Relaxed surfaces of Al3GaN4 (Pmn21)

Miller indices refer to the conventional cell with roughly a = 6.3 Å, b = 5.4 Å, c = 5.0 Å. A slab's termination, or an adsorbate's site, needn't be the most stable one. Unless it was free, the lattice is the bulk crystal's, which may come from another functional.

A (010) slab (12 Al, 4 Ga and 16 N atoms), relaxed in r2SCAN:
32
Lattice="5.0392 0 0 0 6.2478 0 0 0 22.9742" pbc="T T F"
N 4.458 0 7.029
N 4.39 3.124 7.058
Ga 2.663 0 7.236
Al 2.643 3.124 7.25
Al 5.006 1.571 7.799
Al 5.006 4.676 7.799
N 1.864 1.593 7.892
N 1.864 4.655 7.892
N 4.41 1.529 9.666
Al 2.523 1.561 9.725
Al 2.523 4.686 9.725
N 4.41 4.719 9.666
N 1.887 0 10.539
Al 5.026 0 10.552
N 1.956 3.124 10.596
Ga 5.024 3.124 10.565
Ga 2.504 0 12.409
N 4.475 0 12.378
Al 2.507 3.124 12.422
N 4.406 3.124 12.435
Al 0.003 1.562 13.249
Al 0.003 4.685 13.249
N 1.89 1.595 13.308
N 1.89 4.653 13.308
N 4.383 1.531 15.082
N 4.383 4.717 15.082
Al 2.486 1.552 15.175
Al 2.486 4.695 15.175
Al 0.123 0 15.724
Ga 0.143 3.124 15.738
N 1.871 0 15.916
N 1.939 3.124 15.945

A (100) slab (12 Al, 4 Ga and 16 N atoms), relaxed in r2SCAN with the first 16 atoms held:
32
Lattice="5.0392 0 0 0 5.4103 0 0 0 24.9086" pbc="T T F"
Al 0.001 1.807 10.128
Al 2.521 3.604 10.13
N 4.417 3.588 10.094
N 1.897 1.823 10.164
Al 2.521 0.912 11.691
N 4.418 0.948 11.691
Ga 0.004 4.512 11.691
N 1.968 4.517 11.691
N 1.897 1.823 13.218
Al 0.001 1.807 13.254
Al 2.521 3.604 13.252
N 4.417 3.588 13.288
Ga 2.523 0.898 14.815
N 4.488 0.893 14.815
Al 0.002 4.498 14.815
N 1.898 4.462 14.815
N 1.861 1.813 6.971
N 4.382 3.582 7.042
Al 0.098 1.964 7.195
Al 2.616 3.425 7.196
Ga 2.51 0.885 8.517
Al 5.025 4.501 8.515
N 4.473 0.887 8.556
N 1.886 4.462 8.552
N 1.881 1.83 16.432
Al 5.027 1.819 16.42
Al 2.507 3.597 16.421
N 4.4 3.586 16.354
Al 2.615 0.759 17.753
Ga 0.1 4.68 17.754
N 4.379 0.945 17.919
N 1.918 4.525 17.913

A (110) slab (18 Al, 6 Ga and 24 N atoms), relaxed in r2SCAN:
48
Lattice="5.0392 0 0 0 8.2647 0 0 0 25.5233" pbc="T T F"
N 1.92 1.741 6.991
Ga 0.111 1.609 7.177
N 4.377 8.208 7.342
Al 2.614 0.166 7.486
N 1.866 4.711 8.053
Al 2.487 3.002 8.232
Al 0.109 4.643 8.24
N 4.389 2.972 8.322
N 1.883 7.621 8.983
Al 5.032 7.632 8.974
Al 2.502 5.872 9.311
N 4.395 5.904 9.333
Al 5.038 2.334 10.047
N 1.895 2.393 10.002
Ga 2.514 0.591 10.384
N 4.483 0.562 10.369
Ga 0.006 5.319 11.099
N 1.965 5.326 11.075
Al 2.51 3.539 11.365
N 4.411 3.498 11.39
N 1.891 8.249 12.123
Al 5.035 8.262 12.084
Al 2.516 6.501 12.435
N 4.412 6.524 12.475
N 1.892 2.921 13.048
Al 5.035 2.944 13.089
Al 2.516 1.183 13.439
N 4.41 1.196 13.4
N 1.892 5.947 14.133
Al 5.029 5.906 14.159
Ga 2.526 4.126 14.424
N 4.484 4.119 14.448
Ga 5.033 0.59 15.139
N 1.964 0.618 15.154
Al 2.519 7.111 15.476
N 4.415 7.052 15.521
N 1.875 3.541 16.19
Al 5.022 3.573 16.212
Al 2.512 1.813 16.55
N 4.403 1.824 16.54
N 1.869 6.473 17.202
Al 2.629 4.802 17.283
Al 5.006 6.443 17.291
N 4.385 4.734 17.47
Al 0.094 1.014 18.037
N 1.857 1.237 18.182
Ga 2.631 7.836 18.346
N 4.44 7.704 18.533

A (120) slab (30 Al, 10 Ga and 40 N atoms), relaxed in r2SCAN:
80
Lattice="5.0392 0 0 0 13.6165 0 0 0 25.9196" pbc="T T F"
N 4.379 1.098 6.984
Al 2.619 1.241 7.16
N 1.856 2.858 7.199
Al 0.089 2.682 7.348
N 4.38 6.437 7.592
Al 2.616 6.601 7.796
N 1.917 8.253 7.838
Ga 0.098 8.079 7.977
N 4.453 11.816 8.244
Al 5.009 13.564 8.293
N 1.872 0.023 8.355
Ga 2.646 11.907 8.435
Al 2.507 3.613 8.755
N 4.402 3.625 8.77
N 1.885 5.37 8.975
Al 5.03 5.378 8.967
Al 2.507 8.984 9.431
N 4.398 8.985 9.504
Al 5.024 10.758 9.626
N 1.874 10.732 9.704
N 4.416 0.679 10.022
Al 2.518 0.739 10.058
N 1.965 2.53 10.255
Ga 5.034 2.506 10.269
Ga 2.52 6.104 10.697
N 4.487 6.087 10.672
N 1.893 7.939 10.912
Al 5.033 7.884 10.922
Al 2.518 11.46 11.342
N 4.411 11.477 11.293
N 1.893 13.241 11.444
Al 5.029 13.25 11.465
Al 2.516 3.236 11.915
N 4.412 3.248 11.954
Al 5.035 5.021 12.127
N 1.893 4.997 12.163
Al 2.514 8.602 12.56
N 4.41 8.558 12.566
N 1.961 10.395 12.79
Ga 5.035 10.391 12.772
Ga 2.516 0.359 13.148
N 4.48 0.355 13.13
Al 5.034 2.148 13.36
N 1.89 2.192 13.354
Al 2.516 5.729 13.793
N 4.412 5.753 13.757
N 1.892 7.502 13.965
Al 5.036 7.514 14.005
Al 2.509 11.116 14.455
N 4.412 11.125 14.476
N 1.891 12.889 14.626
Al 5.037 12.906 14.578
N 4.412 2.811 15.007
Al 2.514 2.866 14.997
Ga 0 4.646 15.222
N 1.967 4.663 15.248
Ga 2.515 8.244 15.651
N 4.484 8.22 15.665
Al 5.038 10.011 15.862
N 1.896 10.07 15.897
N 4.393 0.017 16.216
Al 2.504 13.608 16.293
N 1.878 1.764 16.416
Al 5.026 1.765 16.488
N 4.404 5.38 16.945
Al 2.51 5.371 16.952
N 1.882 7.125 17.15
Al 5.026 7.137 17.165
Ga 0.127 12.459 17.485
N 4.392 10.727 17.564
Al 2.489 10.802 17.627
N 1.934 12.551 17.676
Ga 2.617 2.67 17.942
N 4.437 2.497 18.082
Al 0.097 4.149 18.124
N 1.86 4.313 18.328
Al 2.609 8.068 18.572
N 4.375 7.892 18.721
Al 0.099 9.508 18.76
N 1.859 9.651 18.936
